Relaxed structures from a DFT study of Pt on Ga's site in GaN (P63mc)

They can include metastable forms and reference structures, such as a clean host or a free molecule. Learned potentials proposed many of the starting structures, and made any amorphous part.

A periodic cell (Ga77N78Pt, net moment 3 μB), relaxed in HSE06:
156
Lattice="11.1438 -2.7574 5.1846 -1.592 -8.2721 10.3692 6.3679 -5.5148 -10.3692" pbc="T T T"
N 7.962 -6.436 -8.409
Ga 6.367 -7.349 -7.773
N 9.546 -7.356 -5.82
N 12.714 -7.355 -5.822
N 6.366 -7.349 -5.82
N 4.766 -4.602 -5.797
Ga 6.373 -9.188 -5.19
Ga 4.773 -6.44 -5.172
Ga 7.958 -6.439 -5.173
Ga 11.132 -6.434 -5.181
N 6.378 -9.187 -3.24
N 9.554 -9.191 -3.227
N 12.735 -9.191 -3.229
N 15.916 -9.193 -3.226
N 4.776 -6.439 -3.221
N 7.961 -6.435 -3.222
N 11.141 -6.434 -3.227
N 3.183 -3.679 -3.221
N 6.367 -3.678 -3.227
Ga 4.777 -10.095 -2.62
Ga 7.962 -10.11 -2.592
Ga 11.144 -10.111 -2.59
Ga 14.324 -10.113 -2.59
Ga 6.37 -7.354 -2.585
Ga 9.552 -7.354 -2.587
Ga 12.731 -7.354 -2.588
Ga 15.898 -7.365 -2.563
Ga 4.777 -4.598 -2.589
Ga 7.96 -4.595 -2.591
N 6.487 -12.935 -0.686
N 4.777 -9.976 -0.686
N 7.965 -10.109 -0.636
N 11.147 -10.109 -0.635
N 14.327 -10.109 -0.637
N 9.555 -7.352 -0.633
N 12.735 -7.352 -0.634
N 3.174 -7.335 -0.634
N 6.38 -7.337 -0.633
N 4.782 -4.599 -0.635
N 7.963 -4.591 -0.638
N 11.146 -4.598 -0.64
N 3.196 -1.855 -0.634
Pt 4.776 -11.95 0.018
Ga 7.989 -11.944 0.009
Ga 11.156 -11.947 0.004
Ga 14.328 -11.947 -0.005
Ga 6.387 -9.172 0.009
Ga 9.556 -9.19 0.004
Ga 12.737 -9.19 0.004
Ga 4.778 -6.435 0.002
Ga 7.967 -6.425 0.004
Ga 11.145 -6.434 0.004
Ga 14.323 -6.434 0.012
Ga 3.19 -3.686 0.003
Ga 6.37 -3.677 0.002
Ga 9.555 -3.679 -0.006
Ga 1.602 -0.945 0.008
N 14.32 -11.944 1.945
N 9.552 -3.686 1.944
N 9.55 -14.706 1.956
N 7.963 -11.95 1.961
N 11.145 -11.947 1.958
N 3.184 -9.189 1.959
N 6.369 -9.19 1.961
N 9.55 -9.193 1.958
N 12.734 -9.19 1.957
N 1.59 -6.432 1.958
N 4.777 -6.435 1.957
N 7.961 -6.435 1.957
N 11.143 -6.436 1.958
N 3.186 -3.679 1.957
N 6.369 -3.677 1.957
N 4.775 -11.95 2.112
Ga 6.388 -12.88 2.622
Ga 9.556 -12.869 2.597
Ga 12.737 -12.868 2.592
Ga 4.776 -10.088 2.622
Ga 7.959 -10.112 2.599
Ga 11.143 -10.11 2.596
Ga 14.324 -10.11 2.597
Ga 6.37 -7.351 2.597
Ga 9.552 -7.354 2.595
Ga 12.734 -7.353 2.597
Ga 3.183 -7.349 2.595
Ga 1.592 -4.593 2.592
Ga 4.778 -4.597 2.595
Ga 7.96 -4.597 2.595
Ga 11.144 -4.596 2.592
Ga 3.186 -1.842 2.596
Ga 6.365 -1.838 2.594
N 14.209 -15.691 4.497
N 12.734 -12.866 4.549
N 1.595 -10.113 4.55
N 3.185 -7.353 4.547
N 1.594 -4.594 4.543
N 4.774 -4.598 4.549
N 7.948 -4.613 4.548
N 11.143 -4.596 4.548
N 6.377 -12.873 4.573
N 9.552 -12.867 4.551
N 4.774 -10.101 4.573
N 7.959 -10.111 4.553
N 11.142 -10.109 4.55
N 6.365 -7.358 4.55
N 9.551 -7.355 4.55
N 12.733 -7.349 4.551
Ga 12.706 -14.702 5.192
Ga 4.775 -11.95 5.186
Ga 7.964 -11.947 5.196
Ga 11.142 -11.947 5.187
Ga 14.311 -11.928 5.192
Ga 3.18 -9.188 5.196
Ga 6.369 -9.191 5.197
Ga 9.551 -9.192 5.188
Ga 12.729 -9.184 5.189
Ga 1.596 -6.431 5.179
Ga 4.776 -6.435 5.187
Ga 7.955 -6.443 5.188
Ga 11.141 -6.434 5.187
Ga 3.185 -3.678 5.187
Ga 6.365 -3.678 5.185
Ga 9.541 -3.701 5.191
N 12.731 -14.708 7.144
N 7.963 -11.947 7.148
N 11.146 -11.95 7.142
N 3.181 -9.19 7.148
N 6.369 -9.192 7.148
N 9.553 -9.191 7.142
N 1.601 -6.429 7.129
N 4.778 -6.434 7.14
N 7.96 -6.436 7.142
N 11.143 -6.431 7.141
Ga 0.014 -7.36 7.749
Ga 9.554 -12.869 7.778
Ga 12.738 -12.87 7.781
Ga 1.591 -10.113 7.783
Ga 4.774 -10.112 7.778
Ga 7.962 -10.109 7.782
Ga 11.144 -10.111 7.779
Ga 3.187 -7.351 7.781
Ga 6.368 -7.353 7.778
Ga 9.553 -7.352 7.778
N 4.777 -10.112 9.732
N 7.962 -10.109 9.735
N 11.146 -10.111 9.733
N 3.207 -7.353 9.734
N 6.373 -7.352 9.729
N 9.555 -7.351 9.733
Ga 11.145 -11.953 10.364
Ga 3.187 -9.193 10.37
Ga 6.365 -9.189 10.363
Ga 9.554 -9.19 10.367
N 11.144 -11.959 12.314
N 6.359 -9.187 12.313
N 9.553 -9.191 12.327
Ga 7.947 -10.117 12.932

A periodic cell (Ga77N78Pt, charge -1, net moment 2 μB), relaxed in HSE06:
156
Lattice="11.1438 -2.7574 5.1846 -1.592 -8.2721 10.3692 6.3679 -5.5148 -10.3692" pbc="T T T"
N 7.966 -6.434 -8.412
Ga 6.366 -7.339 -7.781
N 9.55 -7.358 -5.823
N 12.724 -7.35 -5.824
N 6.365 -7.346 -5.824
N 4.742 -4.615 -5.761
Ga 6.371 -9.187 -5.198
Ga 4.769 -6.446 -5.163
Ga 7.962 -6.446 -5.164
Ga 11.141 -6.435 -5.188
N 6.377 -9.189 -3.254
N 9.553 -9.192 -3.232
N 12.733 -9.192 -3.233
N 15.912 -9.19 -3.231
N 4.774 -6.446 -3.213
N 7.958 -6.443 -3.214
N 11.138 -6.436 -3.232
N 3.176 -3.673 -3.212
N 6.365 -3.678 -3.238
Ga 4.777 -10.115 -2.619
Ga 7.955 -10.113 -2.597
Ga 11.143 -10.111 -2.594
Ga 14.327 -10.111 -2.598
Ga 6.366 -7.366 -2.58
Ga 9.551 -7.356 -2.587
Ga 12.732 -7.352 -2.595
Ga 4.777 -4.597 -2.596
Ga 7.955 -4.595 -2.601
Ga 15.888 -7.37 -2.535
N 6.456 -12.917 -0.725
N 4.778 -10.009 -0.725
N 7.962 -10.109 -0.641
N 11.144 -10.108 -0.638
N 14.323 -10.112 -0.643
N 9.553 -7.354 -0.634
N 12.729 -7.352 -0.637
N 3.173 -7.345 -0.634
N 6.377 -7.348 -0.629
N 4.778 -4.6 -0.639
N 7.959 -4.594 -0.645
N 11.146 -4.6 -0.647
N 3.185 -1.849 -0.63
Ga 7.942 -11.954 -0.006
Ga 11.146 -11.947 0
Ga 14.324 -11.949 -0.011
Ga 3.199 -9.206 -0.008
Ga 6.355 -9.206 -0.005
Ga 9.546 -9.195 0
Ga 12.735 -9.191 0
Ga 4.776 -6.441 -0.005
Ga 7.96 -6.43 -0.001
Ga 11.141 -6.434 0.002
Ga 14.314 -6.432 0.022
Ga 3.186 -3.679 -0.003
Ga 6.368 -3.676 -0.004
Ga 1.587 -0.899 -0.006
Pt 4.776 -11.948 0.268
N 14.319 -11.947 1.931
N 9.554 -3.685 1.929
N 9.552 -14.706 1.953
N 7.963 -11.954 1.959
N 11.146 -11.947 1.954
N 3.187 -9.186 1.956
N 6.365 -9.187 1.96
N 9.547 -9.194 1.957
N 12.734 -9.191 1.955
N 1.59 -6.429 1.951
N 4.777 -6.433 1.953
N 7.961 -6.43 1.954
N 11.141 -6.436 1.955
N 3.188 -3.679 1.952
N 6.37 -3.675 1.952
N 4.774 -11.949 2.357
Ga 6.396 -12.884 2.65
Ga 9.556 -12.867 2.59
Ga 12.741 -12.871 2.586
Ga 4.775 -10.077 2.65
Ga 7.95 -10.116 2.592
Ga 11.142 -10.111 2.591
Ga 14.324 -10.121 2.6
Ga 3.182 -7.35 2.586
Ga 6.371 -7.35 2.589
Ga 9.549 -7.353 2.591
Ga 12.731 -7.353 2.598
Ga 1.592 -4.59 2.583
Ga 4.78 -4.595 2.59
Ga 7.967 -4.589 2.591
Ga 11.142 -4.59 2.586
Ga 3.185 -1.841 2.589
Ga 6.374 -1.834 2.591
N 14.241 -15.672 4.457
N 9.558 -12.867 4.548
N 12.737 -12.867 4.541
N 1.596 -10.113 4.546
N 11.142 -10.111 4.546
N 6.369 -7.35 4.546
N 9.552 -7.353 4.546
N 3.183 -7.348 4.541
N 1.594 -4.59 4.533
N 4.778 -4.596 4.544
N 7.957 -4.603 4.545
N 11.143 -4.594 4.541
N 6.399 -12.886 4.608
N 4.773 -10.074 4.608
N 7.958 -10.111 4.552
N 12.731 -7.351 4.551
Ga 12.753 -14.712 5.174
Ga 11.153 -11.953 5.18
Ga 4.774 -11.949 5.153
Ga 7.973 -11.948 5.203
Ga 3.174 -9.179 5.205
Ga 6.373 -9.182 5.202
Ga 9.551 -9.191 5.18
Ga 12.733 -9.19 5.183
Ga 1.593 -6.427 5.171
Ga 4.775 -6.434 5.181
Ga 7.959 -6.431 5.18
Ga 11.142 -6.424 5.18
Ga 3.186 -3.679 5.182
Ga 6.373 -3.673 5.178
Ga 9.556 -3.654 5.174
N 12.73 -14.712 7.14
N 11.15 -11.952 7.135
N 9.554 -9.19 7.134
N 1.598 -6.426 7.114
N 4.773 -6.434 7.136
N 7.958 -6.435 7.134
N 11.143 -6.425 7.135
N 7.967 -11.946 7.152
N 3.172 -9.185 7.154
N 6.371 -9.188 7.151
Ga 9.557 -12.87 7.774
Ga 12.747 -12.874 7.773
Ga 1.58 -10.104 7.789
Ga 4.769 -10.114 7.768
Ga 7.962 -10.108 7.778
Ga 11.146 -10.112 7.768
Ga -0.004 -7.35 7.75
Ga 3.175 -7.345 7.784
Ga 6.365 -7.349 7.775
Ga 9.553 -7.348 7.767
N 4.772 -10.112 9.724
N 7.959 -10.109 9.724
N 11.147 -10.111 9.717
N 6.367 -7.35 9.722
N 3.196 -7.347 9.735
N 9.553 -7.348 9.717
Ga 7.961 -11.951 10.355
Ga 11.145 -11.952 10.358
Ga 3.18 -9.188 10.365
Ga 6.362 -9.189 10.355
Ga 9.553 -9.189 10.351
N 11.14 -11.957 12.3
N 6.359 -9.185 12.298
N 9.552 -9.19 12.287
Ga 7.963 -10.107 12.932
